Relaxed structures from a DFT study of the recoil ejection of GeH2 from the surface of Si0.5Ge0.5(100)-(2×1), with one H on each dimer atom, then modified (added HCl: 2.4 per nm²)

They can include metastable forms, forms that only their symmetry keeps from distorting, and reference structures, such as a clean host or a free molecule. Many lattices were held, and may come from another functional. Learned potentials proposed many of the starting structures, and made any amorphous part.

A slab (3 Cl, 28 Ge, 27 H and 28 Si atoms), relaxed in r2SCAN with the first 32 atoms held:
86
Lattice="11.0667 0 0 0 11.0667 0 0 0 26.4" pbc="T T F"
H 3.598 0.842 2.015
H 9.121 0.841 2.006
H 4.704 1.916 2.021
H 10.257 1.954 2.036
H 0.807 3.582 2.037
H 6.372 3.599 2.017
H 1.93 4.685 2.029
H 7.483 4.721 2.046
H 9.133 6.326 2.044
H 3.584 6.371 2
H 4.724 7.489 2.036
H 10.237 7.505 2.044
H 0.831 9.102 2.049
H 6.342 9.119 2.042
H 1.928 10.234 2.017
H 7.467 10.225 2.018
Ge 2.767 0 2.959
Ge 8.3 0 2.959
Si 0 2.767 2.959
Ge 5.533 2.767 2.959
Ge 2.767 5.533 2.959
Si 8.3 5.533 2.959
Si 0 8.3 2.959
Si 5.533 8.3 2.959
Si 1.383 1.383 4.343
Ge 6.917 1.383 4.343
Si 4.15 4.15 4.343
Ge 9.683 4.15 4.343
Si 1.383 6.917 4.343
Si 6.917 6.917 4.343
Ge 4.15 9.683 4.343
Ge 9.683 9.683 4.343
Si 2.747 2.8 5.67
Si 0.038 5.515 5.699
Ge 5.575 5.503 5.724
Ge 2.72 8.327 5.742
Si 8.257 8.284 5.69
Si 5.543 11.065 5.718
Ge 0.024 0.007 5.761
Ge 8.289 2.771 5.793
Ge 4.148 1.411 7.05
Ge 9.631 6.863 7.03
Si 9.689 1.374 7.112
Si 1.376 4.122 7.072
Ge 4.192 6.956 7.09
Ge 6.903 9.671 7.133
Si 6.928 4.163 7.194
Si 1.391 9.708 7.18
Si 0.003 2.708 8.407
Ge 2.771 5.563 8.438
Si 2.798 0.062 8.464
Si 8.286 5.546 8.525
Ge 11.005 8.247 8.454
Ge 8.367 11.058 8.547
Ge 5.528 2.77 8.566
Si 5.505 8.312 8.552
Si 1.354 1.362 9.82
Ge 9.778 4.152 9.828
Si 4.044 9.681 9.828
Ge 4.118 4.213 9.945
Ge 1.36 6.904 9.924
Si 6.9 6.928 9.86
Si 9.75 9.65 9.906
Ge 7.008 1.43 9.97
H 4.87 10.454 10.784
H 6.191 0.577 10.952
Ge 2.191 3.241 11.113
Si 0.501 5.035 11.13
Ge 2.227 8.838 11.127
Si 0.494 10.595 11.07
Si 5.449 5.712 11.246
Ge 8.327 8.273 11.24
Ge 8.559 2.696 11.312
H 9.565 1.696 11.921
H 4.538 6.687 11.907
H 9.19 7.33 12.107
H 7.474 9.132 12.194
H 6.197 4.992 12.306
H 7.89 3.458 12.467
H 0.097 5.319 12.536
H 0.162 10.955 12.475
H 2.632 8.524 12.582
Cl 3.667 0.799 13.34
Si 2.656 2.583 13.334
Cl 3.81 3.96 14.312
Cl 0.94 2.33 14.418
